Relaxed structures from a DFT study of one Li atom on free-standing monolayer InSe with one Se vacancy in the upper face

They can include metastable forms and reference structures, such as a clean host or a free molecule. Learned potentials proposed many of the starting structures, and made any amorphous part.

A slab (In32LiSe31, net moment 1 μB), relaxed in r2SCAN+rVV10:
64
Lattice="16.0297 0 0 -8.0149 13.8821 0 0 0 19" pbc="T T F"
Se 2.065 3.42 6.121
Se -7.967 13.809 6.135
Se 13.99 3.359 6.219
Se -0.006 6.973 6.178
Se 10.048 10.338 6.2
Se 5.973 10.356 6.228
Se -3.973 13.847 6.225
Se 6.034 3.434 6.3
Se 10.043 3.42 6.322
Se 4.008 6.902 6.275
Se 8.023 6.887 6.295
Se 12.021 6.874 6.3
Se -2.003 10.389 6.261
Se 2.006 10.392 6.286
Se 4.052 13.835 6.321
Se 0.033 13.862 6.318
In 0.02 4.58 7.247
In 1.999 1.111 7.495
In 3.988 4.571 7.51
In -2.007 8.075 7.515
In 1.997 8.069 7.516
In 6.017 8.076 7.535
In 10.021 8.079 7.548
In -4.031 11.544 7.505
In 8.025 11.515 7.47
In 14.145 1.049 7.587
In 6.005 1.105 7.557
In 10.074 1.102 7.598
In 8.037 4.581 7.581
In 12.066 4.558 7.574
In -0.005 11.535 7.555
In 4.026 11.522 7.581
In -0.006 4.579 10.001
In 1.617 1.113 10.327
In 5.935 1.122 10.343
In 4.016 4.617 10.304
In -2.086 8.119 10.303
In 2.022 8.09 10.309
In 6.024 8.076 10.321
In 9.956 8.147 10.338
In -4.116 11.598 10.292
In -0.044 11.555 10.337
In 7.799 11.742 10.288
In 14.625 0.686 10.352
In 10.133 1.101 10.384
In 8.047 4.577 10.366
In 12.072 4.574 10.37
In 4.004 11.533 10.377
Se 3.799 0.045 11.53
Se -1.849 3.342 11.474
Se 1.924 3.533 11.546
Se -0.044 6.849 11.48
Se 9.859 10.518 11.539
Se 5.99 3.446 11.61
Se 3.999 6.917 11.594
Se 8.009 6.907 11.62
Se 11.985 6.937 11.597
Se -2.094 10.426 11.584
Se 1.951 10.377 11.619
Se -0.004 13.874 11.594
Se 4.218 13.868 11.575
Se 10.066 3.428 11.651
Se 5.98 10.338 11.65
Li -0.088 4.622 12.879

A slab (In32LiSe31, net moment 1 μB), relaxed in r2SCAN+rVV10:
64
Lattice="16.0297 0 0 -8.0149 13.8821 0 0 0 19" pbc="T T F"
Se 15.908 0.011 6.137
Se 9.91 10.4 6.117
Se 11.909 0.029 6.198
Se 3.891 0.103 6.222
Se 13.961 3.548 6.226
Se -2.007 10.417 6.176
Se 5.927 10.415 6.221
Se 7.921 0.052 6.299
Se 1.903 3.47 6.327
Se 5.919 3.49 6.324
Se 9.933 3.507 6.293
Se 3.939 6.937 6.316
Se -0.052 6.964 6.283
Se 7.937 6.955 6.3
Se 11.954 6.977 6.272
Se 1.95 10.438 6.257
In -4.092 11.589 7.247
In 9.966 1.181 7.546
In 13.939 1.192 7.47
In 11.965 4.65 7.533
In -2.059 8.134 7.513
In 9.946 8.16 7.508
In -0.052 11.598 7.511
In 3.963 11.618 7.501
In 7.943 11.607 7.492
In 1.814 1.122 7.592
In 5.893 1.168 7.574
In 3.897 4.624 7.6
In 7.93 4.647 7.58
In -0.088 4.653 7.582
In 1.943 8.135 7.552
In 5.934 8.146 7.555
In -4.083 11.615 10.003
In 10.059 1.205 10.336
In 14.251 1.282 10.288
In 11.962 4.646 10.319
In -2.053 8.103 10.306
In 9.973 8.111 10.302
In 1.98 8.162 10.335
In 5.985 8.198 10.341
In 0.028 11.646 10.3
In 4.056 11.667 10.288
In 8.143 11.936 10.323
In 1.255 0.89 10.357
In 5.904 1.159 10.369
In 3.865 4.575 10.385
In 7.92 4.642 10.365
In -0.063 4.669 10.378
Se 12.161 0.104 11.536
Se -5.949 10.463 11.549
Se -2.094 10.514 11.477
Se 6.122 10.587 11.527
Se -4.23 13.831 11.475
Se 7.994 0.051 11.595
Se 1.851 3.314 11.577
Se 9.957 3.511 11.618
Se -0.037 7.025 11.619
Se 3.968 6.968 11.593
Se 7.97 6.989 11.608
Se 11.973 6.979 11.594
Se 2.03 10.502 11.582
Se 5.916 3.468 11.651
Se 13.942 3.558 11.652
Li -3.999 11.667 12.883

A slab (In32LiSe31, net moment 1 μB), relaxed in r2SCAN+rVV10:
64
Lattice="16.0297 0 0 -8.0149 13.8821 0 0 0 19" pbc="T T F"
Se -7.959 13.845 6.225
Se 4.041 0.002 6.305
Se 2.001 3.505 6.346
Se -5.992 10.378 6.298
Se 5.974 10.39 6.34
Se -1.964 3.426 6.392
Se 6.02 3.475 6.398
Se 10.034 3.46 6.357
Se -4.004 6.937 6.374
Se -0.006 6.945 6.392
Se 3.997 6.943 6.403
Se 8.014 6.93 6.399
Se -2.006 10.412 6.358
Se 1.997 10.413 6.391
Se 0.003 13.88 6.375
Se 4.064 13.868 6.389
In 2.003 1.141 7.585
In 5.996 1.141 7.642
In 10.056 1.132 7.597
In 8.043 4.609 7.644
In 12.061 4.606 7.599
In -2.009 8.11 7.646
In 10.025 8.117 7.641
In -4.031 11.581 7.59
In -0.014 11.564 7.647
In 8.026 11.562 7.58
In 14.151 1.081 7.682
In 0.008 4.623 7.658
In 3.993 4.619 7.654
In 1.991 8.104 7.669
In 6.007 8.111 7.653
In 4.015 11.562 7.656
In 14.729 0.759 10.419
In 10.06 1.094 10.372
In 1.696 1.236 10.404
In 5.921 1.158 10.43
In 4.001 4.635 10.44
In 7.995 4.638 10.436
In 12.096 4.628 10.374
In -2.042 8.148 10.432
In 6.001 8.102 10.439
In 9.973 8.177 10.429
In -4.122 11.634 10.376
In -0.061 11.577 10.432
In 7.797 11.796 10.401
In 0.048 4.689 10.455
In 1.974 8.116 10.46
In 3.98 11.497 10.452
Se 12.196 0.023 11.587
Se 3.808 0.071 11.63
Se 14.09 3.316 11.59
Se 9.858 10.547 11.629
Se 8 0.028 11.676
Se 10.085 3.433 11.682
Se 6.015 3.471 11.72
Se 8.017 6.938 11.716
Se 11.99 6.944 11.678
Se -0.051 6.99 11.741
Se 3.99 6.952 11.715
Se 1.938 10.434 11.741
Se -2.113 10.475 11.684
Se 2.011 3.522 11.757
Se 5.971 10.381 11.755
Li 12.127 2.251 12.775

A slab (In32LiSe31, net moment 1 μB), relaxed in r2SCAN+rVV10:
64
Lattice="16.0297 0 0 -8.0149 13.8821 0 0 0 19" pbc="T T F"
Se 6.083 10.38 6.12
Se -7.931 13.873 6.14
Se 4.081 0.012 6.207
Se 12.102 0.086 6.223
Se 2.03 3.527 6.235
Se -5.962 10.396 6.224
Se 1.972 10.401 6.177
Se 8.07 0.034 6.304
Se -1.94 3.454 6.33
Se 6.06 3.49 6.296
Se 10.074 3.474 6.326
Se -3.974 6.92 6.319
Se 0.017 6.947 6.29
Se 8.057 6.937 6.303
Se 4.039 6.957 6.279
Se -1.985 10.422 6.264
In 4.057 11.573 7.248
In 2.048 1.171 7.479
In 4.028 4.63 7.539
In 2.024 8.119 7.517
In 6.048 8.141 7.512
In -4 11.599 7.507
In 0.019 11.58 7.515
In 8.051 11.587 7.496
In 14.178 1.104 7.593
In 6.026 1.164 7.551
In 10.101 1.152 7.576
In 0.05 4.635 7.589
In 8.064 4.628 7.584
In 12.096 4.607 7.604
In -1.979 8.117 7.557
In 10.06 8.127 7.558
In 4.052 11.594 10.004
In 5.935 1.186 10.341
In 1.741 1.263 10.297
In 4.033 4.626 10.326
In -2.015 8.144 10.339
In 2.02 8.09 10.31
In 6.023 8.093 10.306
In 10.011 8.178 10.344
In -4.09 11.647 10.293
In -0.057 11.627 10.303
In 7.859 11.918 10.327
In 14.74 0.88 10.358
In 10.094 1.139 10.372
In 8.074 4.621 10.369
In 12.128 4.558 10.389
In 0.029 4.652 10.385
Se 3.832 0.084 11.542
Se 5.919 10.445 11.55
Se 2.065 10.498 11.484
Se 9.876 10.564 11.532
Se 4.205 13.812 11.474
Se 8.001 0.033 11.596
Se -1.888 3.301 11.584
Se 6.038 3.491 11.625
Se -4.003 6.95 11.598
Se 0.004 7.01 11.622
Se 4.022 6.96 11.596
Se 8.026 6.968 11.611
Se -2.061 10.485 11.584
Se 10.079 3.448 11.654
Se 2.052 3.538 11.659
Li 3.968 11.651 12.881

A slab (In32LiSe31, net moment 1 μB), relaxed in r2SCAN+rVV10:
64
Lattice="16.0297 0 0 -8.0149 13.8821 0 0 0 19" pbc="T T F"
Li 6.014 12.744 6.224
Se 1.995 3.508 7.277
Se 6.031 3.472 7.329
Se -0.009 6.945 7.349
Se 8.029 6.936 7.347
Se 4 6.956 7.342
Se -2.006 10.41 7.328
Se 10.021 10.383 7.301
Se -7.982 13.825 7.283
Se -3.981 13.879 7.267
Se 8.046 0.002 7.368
Se -1.97 3.417 7.41
Se 10.059 3.455 7.363
Se 12.028 6.904 7.385
Se 2.011 10.426 7.367
Se 5.982 10.429 7.376
Se 4.078 13.857 7.488
In 5.999 1.15 8.6
In 2.071 1.199 8.6
In 0.027 4.635 8.648
In 4.001 4.615 8.583
In 8.036 4.612 8.618
In 6.018 8.048 8.627
In -2.006 8.107 8.629
In 1.984 8.101 8.631
In 10.034 8.106 8.635
In -4.022 11.578 8.575
In -0.018 11.559 8.632
In 10.001 1.179 8.685
In 12.064 4.594 8.678
In 8.074 11.531 8.71
In 14.165 1.145 8.792
In 3.971 11.515 8.761
In 1.649 1.221 11.425
In 5.928 1.163 11.392
In -0.007 4.645 11.443
In 4.002 4.62 11.37
In 8.047 4.604 11.405
In -2.044 8.136 11.414
In 1.963 8.113 11.42
In 6.011 8.116 11.417
In 9.98 8.166 11.424
In -4.12 11.628 11.362
In -0.061 11.575 11.417
In 10.123 1.128 11.476
In 12.101 4.548 11.466
In 3.975 11.55 11.544
In 7.789 11.856 11.519
In 14.619 0.826 11.55
Se 7.993 0.024 12.644
Se 3.81 0.075 12.585
Se 3.991 6.941 12.642
Se 9.874 10.539 12.632
Se 12.198 0.015 12.677
Se -1.912 3.318 12.67
Se 2.02 3.534 12.705
Se 6.01 3.478 12.655
Se 10.041 3.455 12.711
Se 8.007 6.929 12.667
Se 11.996 6.938 12.662
Se -0.047 6.977 12.695
Se 1.917 10.412 12.731
Se -2.114 10.47 12.66
Se 5.963 10.356 12.776

A slab (In32LiSe31, net moment 1 μB), relaxed in r2SCAN+rVV10:
64
Lattice="16.0297 0 0 -8.0149 13.8821 0 0 0 19" pbc="T T F"
Li 8.017 11.534 6.118
Se -3.962 13.877 7.334
Se 8.044 0.008 7.434
Se 1.993 3.503 7.353
Se 6.026 3.468 7.41
Se 10.048 3.451 7.436
Se -0.01 6.942 7.422
Se 8.023 6.915 7.425
Se 4.015 6.962 7.429
Se -2.023 10.409 7.404
Se 2.016 10.417 7.419
Se 8.06 13.758 7.408
Se -1.969 3.409 7.477
Se 12.016 6.916 7.465
Se 6.07 10.441 7.501
Se 9.955 10.415 7.479
Se 4.043 13.874 7.458
In 2.06 1.172 8.642
In 6.015 1.149 8.683
In 10.049 1.146 8.733
In 0.021 4.627 8.718
In 3.998 4.615 8.663
In 8.035 4.592 8.705
In 12.057 4.583 8.736
In -2.003 8.104 8.706
In 1.99 8.104 8.7
In 6.034 8.07 8.714
In 10.006 8.062 8.733
In -4.003 11.61 8.673
In -0.009 11.563 8.683
In 3.988 11.58 8.744
In 14.089 1.083 8.786
In 8.029 11.569 9.056
In 3.997 4.618 11.449
In 10.114 1.131 11.522
In 1.654 1.235 11.455
In 5.926 1.155 11.474
In 8.045 4.598 11.493
In 12.084 4.551 11.524
In 0.002 4.661 11.512
In -2.038 8.136 11.488
In 1.975 8.119 11.487
In 6.015 8.108 11.503
In 9.973 8.158 11.527
In -4.124 11.623 11.464
In -0.051 11.582 11.468
In 4.003 11.56 11.542
In 14.594 0.898 11.567
In 7.807 11.928 11.866
Se 7.994 0.02 12.716
Se 12.212 0.018 12.707
Se 3.792 0.079 12.66
Se -1.918 3.342 12.731
Se 6.003 3.471 12.735
Se 3.987 6.935 12.722
Se 12.002 6.933 12.734
Se -2.096 10.473 12.726
Se 10.043 3.448 12.788
Se 2.011 3.522 12.779
Se 8.005 6.918 12.766
Se -0.037 6.987 12.77
Se 1.944 10.435 12.76
Se 9.92 10.502 12.78
Se 5.911 10.337 12.882

A slab (In32LiSe31, net moment 1 μB), relaxed in r2SCAN+rVV10:
64
Lattice="16.0297 0 0 -8.0149 13.8821 0 0 0 19" pbc="T T F"
Li 5.977 12.71 6.219
Se -2 3.486 7.345
Se -5.993 10.403 7.338
Se 7.942 13.835 7.323
Se 7.985 0.003 7.406
Se 1.966 3.428 7.423
Se 5.979 3.453 7.388
Se 10.008 3.469 7.375
Se -4.002 6.942 7.383
Se 0.005 6.94 7.382
Se 3.994 6.913 7.406
Se 8.007 6.933 7.377
Se -2.003 10.417 7.382
Se 2.008 10.415 7.379
Se 5.981 10.407 7.383
Se -4.064 13.872 7.422
Se 3.993 13.862 7.393
In 12.035 4.621 8.643
In 10.021 8.111 8.641
In 5.958 1.147 8.686
In 9.965 1.18 8.677
In 14.024 1.209 8.727
In -0.022 4.632 8.685
In 3.972 4.587 8.688
In 7.987 4.611 8.652
In 6.003 8.042 8.676
In -1.995 8.103 8.66
In 1.992 8.099 8.667
In -4.017 11.548 8.682
In 3.969 11.545 8.721
In 8.058 11.528 8.722
In -0.005 11.558 8.667
In 1.948 1.124 8.76
In 7.974 4.605 11.44
In 12.032 4.627 11.428
In -1.976 8.117 11.449
In 10.022 8.109 11.426
In 1.418 0.827 11.529
In 5.904 1.138 11.475
In 10.103 1.159 11.47
In 14.394 1.228 11.539
In 3.937 4.551 11.477
In -0.004 4.652 11.48
In 2.032 8.138 11.453
In 6.053 8.175 11.469
In -3.994 11.556 11.477
In 0.045 11.577 11.452
In 4.102 11.625 11.494
In 8.253 11.85 11.535
Se 3.819 0.008 12.661
Se 8.023 0.026 12.68
Se 12.213 0.082 12.677
Se 1.918 3.316 12.666
Se 5.982 3.455 12.741
Se 10.013 3.484 12.7
Se -3.997 6.949 12.688
Se 4.033 6.941 12.682
Se 8.022 6.932 12.697
Se 0.037 6.983 12.732
Se -1.954 10.429 12.73
Se 2.078 10.458 12.73
Se 6.173 10.536 12.679
Se -2.018 3.554 12.781
Se -5.95 10.36 12.779

A slab (In32LiSe31, net moment 1 μB), relaxed in r2SCAN+rVV10:
64
Lattice="16.0297 0 0 -8.0149 13.8821 0 0 0 19" pbc="T T F"
Se -5.93 10.329 6.73
Se 5.927 10.329 6.729
Se 4.013 0.001 6.863
Se 8.013 0.018 6.911
Se 12.012 0.001 6.863
Se -1.98 3.479 6.875
Se 1.976 3.479 6.875
Se 5.997 3.451 6.894
Se 10.029 3.451 6.894
Se -3.978 6.907 6.862
Se -0.002 6.949 6.884
Se 3.975 6.907 6.862
Se 8.013 6.908 6.869
Se -2.006 10.426 6.875
Se 2.002 10.426 6.875
Se 8.012 13.777 6.974
In -2.006 8.111 8.147
In 2.003 8.111 8.147
In 5.986 8.073 8.105
In 10.041 8.073 8.105
In 8.013 11.252 8.055
In -4.043 11.557 8.122
In 4.04 11.557 8.122
In 5.995 1.144 8.185
In 10.031 1.144 8.185
In 2.068 1.192 8.183
In 13.957 1.193 8.183
In -0.002 4.647 8.185
In 3.989 4.612 8.157
In 8.013 4.6 8.156
In 12.037 4.612 8.157
In -0.002 11.571 8.156
Li 8.012 13.721 9.427
In 3.99 4.625 10.943
In 8.013 4.584 10.94
In 12.037 4.625 10.943
In 6.015 8.089 10.895
In 10.012 8.088 10.895
In -2.024 8.162 10.933
In 2.021 8.162 10.933
In -4.094 11.606 10.915
In -0.002 11.605 10.935
In 4.091 11.606 10.915
In 5.912 1.151 10.976
In 10.114 1.151 10.976
In -0.002 4.736 10.98
In 8.015 11.56 10.974
In 1.609 1.22 11.07
In 14.417 1.221 11.071
Se 3.781 0.047 12.17
Se 8.013 0.037 12.197
Se 12.245 0.047 12.17
Se 5.987 3.471 12.231
Se 10.039 3.471 12.231
Se 8.013 6.922 12.168
Se -4.008 6.956 12.193
Se 4.005 6.956 12.193
Se -0.002 7.056 12.227
Se 6.02 10.371 12.226
Se 10.007 10.369 12.227
Se -2.048 10.491 12.185
Se 2.046 10.491 12.185
Se -1.977 3.547 12.271
Se 1.974 3.546 12.27

A slab (In32LiSe31, net moment 1 μB), relaxed in r2SCAN+rVV10:
64
Lattice="16.0297 0 0 -8.0149 13.8821 0 0 0 19" pbc="T T F"
Se 8.057 13.799 6.228
Se 2.015 3.439 6.294
Se 10.025 3.406 6.342
Se 14.056 3.371 6.349
Se 0.009 6.917 6.305
Se 12.027 6.882 6.325
Se 5.973 10.348 6.292
Se 10.058 10.338 6.255
Se -1.993 10.413 6.298
Se -3.984 13.864 6.315
Se 6.024 3.433 6.361
Se 4.003 6.897 6.362
Se 8.022 6.891 6.364
Se 2.013 10.391 6.362
Se 4.063 13.841 6.395
Se 0.032 13.868 6.391
In -2 8.091 7.53
In 8.028 11.493 7.541
In 1.98 1.102 7.59
In 6.006 1.115 7.637
In 0.017 4.586 7.555
In 3.995 4.569 7.61
In 8.035 4.572 7.629
In 12.053 4.55 7.565
In 1.995 8.071 7.6
In 6.013 8.075 7.611
In 10.037 8.075 7.587
In -4.024 11.546 7.563
In 0.001 11.539 7.621
In 14.145 1.048 7.692
In 10.079 1.107 7.66
In 4.036 11.525 7.65
In 12.04 4.521 10.339
In 0.017 4.603 10.335
In -2.036 8.18 10.304
In -4.109 11.61 10.349
In 14.698 0.67 10.446
In 5.944 1.131 10.425
In 10.158 1.103 10.449
In 1.66 1.182 10.411
In 3.998 4.583 10.395
In 8.04 4.566 10.415
In 2.051 8.134 10.393
In 6.01 8.065 10.398
In 9.922 8.175 10.38
In -0.027 11.569 10.405
In 4.034 11.552 10.446
In 7.82 11.719 10.36
Se 3.807 0.04 11.607
Se 12.278 0.006 11.637
Se -1.957 3.43 11.635
Se 12.026 6.921 11.586
Se -0.054 6.968 11.619
Se -2.09 10.446 11.645
Se 9.884 10.509 11.619
Se 8.032 0.002 11.661
Se 10.061 3.437 11.704
Se 1.979 3.503 11.702
Se 6.007 3.45 11.691
Se 3.993 6.907 11.674
Se 8.021 6.899 11.676
Se 5.992 10.331 11.722
Se 1.976 10.417 11.7
Li -2.007 5.706 12.772

A slab (In32LiSe31, net moment 1 μB), relaxed in r2SCAN+rVV10:
64
Lattice="16.0297 0 0 -8.0149 13.8821 0 0 0 19" pbc="T T F"
Se -7.906 13.786 6.703
Se -5.924 10.349 6.763
Se 5.992 10.363 6.809
Se 4.06 0.013 6.856
Se 8.082 0.024 6.946
Se 2.019 3.487 6.86
Se 6.045 3.463 6.894
Se 10.064 3.46 6.917
Se -3.968 6.932 6.908
Se 4.008 6.92 6.895
Se 8.051 6.913 6.898
Se 0.014 6.96 6.901
Se -1.966 10.418 6.883
Se 2.017 10.408 6.872
Se 4.051 13.832 6.869
Se -1.962 3.412 7.165
In 8.073 11.476 8.032
In 2.005 1.131 8.119
In 6.029 8.086 8.134
In -4.002 11.572 8.107
In 14.175 0.835 8.176
In 10.121 1.144 8.206
In 6.034 1.151 8.182
In 4.03 4.602 8.16
In 8.041 4.605 8.183
In 0.139 4.7 8.225
In 11.965 4.684 8.243
In -1.981 8.123 8.185
In 2.027 8.117 8.171
In 10.044 8.116 8.151
In 4.035 11.522 8.163
In 0.034 11.568 8.172
Li 14.068 3.14 9.665
In 7.847 11.683 10.844
In 1.688 1.235 10.939
In 4.027 4.618 10.948
In 6.021 8.074 10.916
In 9.981 8.194 10.942
In -4.088 11.642 10.89
In 14.752 0.574 11.008
In 5.971 1.173 10.968
In 10.204 1.157 10.997
In 8.052 4.602 10.971
In -2.014 8.185 10.971
In 2.022 8.161 10.962
In 0.004 11.606 10.954
In 4.039 11.573 10.961
In 12.005 4.711 11.079
In 0.09 4.759 11.06
Se 3.822 0.082 12.131
Se -1.929 3.393 12.089
Se 12.305 0.015 12.17
Se 8.07 0.051 12.187
Se 6.027 3.482 12.246
Se 4.009 6.943 12.206
Se 8.032 6.94 12.205
Se 6.009 10.353 12.221
Se -2.065 10.519 12.2
Se 2.008 10.466 12.245
Se 9.892 10.556 12.15
Se 2.038 3.512 12.286
Se 10.048 3.465 12.297
Se -4.03 7.057 12.263
Se -0.001 7.07 12.283

A slab (In32LiSe31, net moment 1 μB), relaxed in r2SCAN+rVV10:
64
Lattice="16.0297 0 0 -8.0149 13.8821 0 0 0 19" pbc="T T F"
Se 12.08 0.084 6.136
Se 6.153 10.355 6.14
Se 2.04 10.388 6.199
Se -7.969 13.866 6.182
Se 8.072 0.028 6.344
Se -1.901 3.515 6.282
Se 10.096 3.49 6.339
Se 0.093 6.943 6.328
Se 4.1 6.911 6.345
Se 8.108 6.933 6.34
Se -3.909 6.955 6.329
Se -5.884 10.414 6.285
Se -1.918 10.425 6.329
Se 4.062 0 6.365
Se 2.07 3.452 6.363
Se 6.08 3.466 6.358
In 4.127 11.594 7.216
In 14.11 1.159 7.533
In 8.097 11.578 7.536
In 1.982 1.101 7.62
In 6.051 1.155 7.639
In 10.13 1.152 7.556
In 0.077 4.63 7.626
In 4.064 4.596 7.639
In 8.086 4.625 7.621
In 12.133 4.63 7.583
In -1.904 8.111 7.598
In 2.098 8.115 7.557
In 6.101 8.131 7.558
In 10.115 8.127 7.584
In -3.928 11.568 7.628
In 0.1 11.575 7.557
In 4.234 11.655 9.967
In 2.146 8.101 10.346
In 0.115 11.623 10.345
In 1.608 0.878 10.406
In 5.994 1.154 10.428
In 10.15 1.171 10.354
In 14.556 1.218 10.355
In 4.034 4.544 10.428
In 0.097 4.649 10.421
In 8.075 4.619 10.406
In 12.133 4.632 10.366
In -1.885 8.12 10.384
In 6.128 8.14 10.356
In 10.117 8.125 10.367
In -3.898 11.574 10.423
In 8.377 11.933 10.356
Se 2.287 10.529 11.486
Se 6.189 10.605 11.464
Se 4.298 13.873 11.465
Se 3.932 0.017 11.637
Se 8.119 0.03 11.633
Se 2.017 3.323 11.635
Se 10.121 3.469 11.646
Se 4.124 6.947 11.633
Se -3.901 6.958 11.64
Se 8.103 6.964 11.647
Se -1.92 3.508 11.687
Se 6.08 3.466 11.709
Se 0.147 7.001 11.664
Se -5.896 10.399 11.689
Se -1.837 10.44 11.665
Li 4.236 11.656 12.864
